Relaxed surfaces of Nb2Mo3O14 (Pm)

Miller indices refer to the conventional cell with roughly a = 5.5 Å, b = 34.9 Å, c = 5.5 Å, beta = 91.3°. A slab's termination, or an adsorbate's site, needn't be the most stable one. Unless it was free, the lattice is the bulk crystal's, which may come from another functional.

A (010) slab (12 Mo, 8 Nb and 56 O atoms), relaxed in r2SCAN with the first 60 atoms held:
76
Lattice="5.5207 0 0 0.1304 5.5189 0 0 0 47.9832" pbc="T T F"
Mo 5.32 0.362 11.609
O 3.809 1.218 11.613
O 0.944 1.642 11.604
Mo 2.709 3.111 11.608
O 4.2 3.973 11.626
O 1.545 4.392 11.587
O 2.601 2.665 13.441
O 5.513 5.424 13.44
Mo 5.331 0.358 15.274
O 3.815 1.21 15.274
O 0.947 1.645 15.274
Mo 2.714 3.108 15.274
O 4.21 3.962 15.274
O 1.562 4.401 15.274
O 2.601 2.665 17.107
O 5.513 5.424 17.108
Mo 5.32 0.362 18.939
O 3.809 1.218 18.936
O 0.944 1.642 18.944
Mo 2.709 3.111 18.94
O 4.2 3.973 18.923
O 1.545 4.392 18.962
O 2.634 2.65 20.775
O 5.488 5.414 20.773
Nb 0.001 -0.001 22.662
O 1.28 1.239 22.694
Nb 2.823 2.76 22.661
O 4.1 4.003 22.676
O 4.012 1.226 23.155
O 1.312 3.98 23.158
O 2.633 2.574 24.828
O 5.45 5.326 24.826
Nb 3.815 1.031 25.32
O 5.374 2.539 25.308
Nb 1.121 3.792 25.323
O 2.672 5.305 25.29
O 3.922 1.194 27.21
O 1.233 3.98 27.209
O 2.15 0.127 29.039
Mo 3.457 1.241 29.044
O 2.636 2.772 29.049
Mo 0.769 3.917 29.044
O 5.037 5.111 29.022
O 5.393 2.447 29.062
O 3.911 1.168 30.876
O 1.218 4.014 30.876
O 2.146 0.125 32.709
Mo 3.46 1.231 32.709
O 5.404 2.436 32.709
O 2.644 2.767 32.709
Mo 0.772 3.912 32.709
O 5.028 5.093 32.709
O 3.911 1.168 34.543
O 1.218 4.014 34.542
O 2.15 0.127 36.38
Mo 3.457 1.241 36.375
O 5.393 2.447 36.357
O 2.636 2.772 36.37
Mo 0.769 3.917 36.375
O 5.037 5.111 36.397
O 3.947 1.103 7.502
O 1.25 3.863 7.489
O 1.194 1.107 7.564
O 4.018 3.866 7.584
Nb 2.668 2.686 7.899
Nb 5.5 5.447 7.898
O 2.622 2.643 9.777
O 5.481 5.408 9.776
O 3.928 1.2 38.207
O 1.24 3.991 38.206
Nb 3.89 1.182 40.086
Nb 1.196 3.947 40.085
O 5.504 2.627 40.401
O 2.809 5.385 40.421
O 2.747 2.634 40.481
O 5.573 5.394 40.493

A (010) slab (12 Mo, 8 Nb and 56 O atoms), relaxed in r2SCAN with the first 58 atoms held:
76
Lattice="5.5207 0 0 0.1304 5.5189 0 0 0 49.6497" pbc="T T F"
Mo 5.32 0.362 12.888
O 3.809 1.218 12.885
O 0.944 1.642 12.893
Mo 2.709 3.111 12.889
O 4.2 3.973 12.871
O 1.545 4.392 12.91
O 2.634 2.65 14.724
O 5.488 5.414 14.722
Nb 0.001 -0.001 16.611
O 1.28 1.239 16.643
Nb 2.823 2.76 16.61
O 4.1 4.003 16.624
O 4.012 1.226 17.104
O 1.312 3.98 17.107
O 2.633 2.574 18.777
O 5.45 5.326 18.774
O 2.672 5.305 19.239
Nb 3.815 1.031 19.269
O 5.374 2.539 19.256
Nb 1.121 3.792 19.272
O 3.922 1.194 21.158
O 1.233 3.98 21.158
O 2.15 0.127 22.988
Mo 3.457 1.241 22.993
O 5.393 2.447 23.011
O 2.636 2.772 22.997
Mo 0.769 3.917 22.993
O 5.037 5.111 22.97
O 3.911 1.168 24.825
O 1.218 4.014 24.825
O 2.146 0.125 26.658
Mo 3.46 1.231 26.658
O 5.404 2.436 26.658
O 2.644 2.767 26.658
Mo 0.772 3.912 26.658
O 5.028 5.093 26.658
O 3.911 1.168 28.492
O 1.218 4.014 28.491
O 2.15 0.127 30.329
Mo 3.457 1.241 30.324
O 5.393 2.447 30.306
O 2.636 2.772 30.319
Mo 0.769 3.917 30.324
O 5.037 5.111 30.346
O 3.922 1.194 32.158
O 1.233 3.98 32.159
Nb 3.815 1.031 34.047
Nb 1.121 3.792 34.045
O 5.374 2.539 34.06
O 2.672 5.305 34.078
O 2.633 2.574 34.539
O 5.45 5.326 34.542
O 4.012 1.226 36.213
O 1.312 3.98 36.209
Nb 0.001 -0.001 36.705
O 1.28 1.239 36.673
Nb 2.823 2.76 36.706
O 4.1 4.003 36.692
O 2.689 2.447 7.376
O 1.218 4.078 8.893
Mo 2.676 2.961 8.976
O 4.045 4.093 8.991
O 1.179 1.211 9.142
O 4.06 1.199 9.155
Mo 5.401 0.09 9.33
O 2.609 2.707 11.056
O 5.536 5.298 11.072
O 2.583 2.602 38.587
O 5.506 5.408 38.598
Mo 2.671 2.859 40.342
O 3.991 3.954 40.505
O 1.354 3.987 40.552
Mo 5.369 0.21 40.663
O 3.901 1.314 40.659
O 1.21 1.354 40.712
O 5.443 5.226 42.267
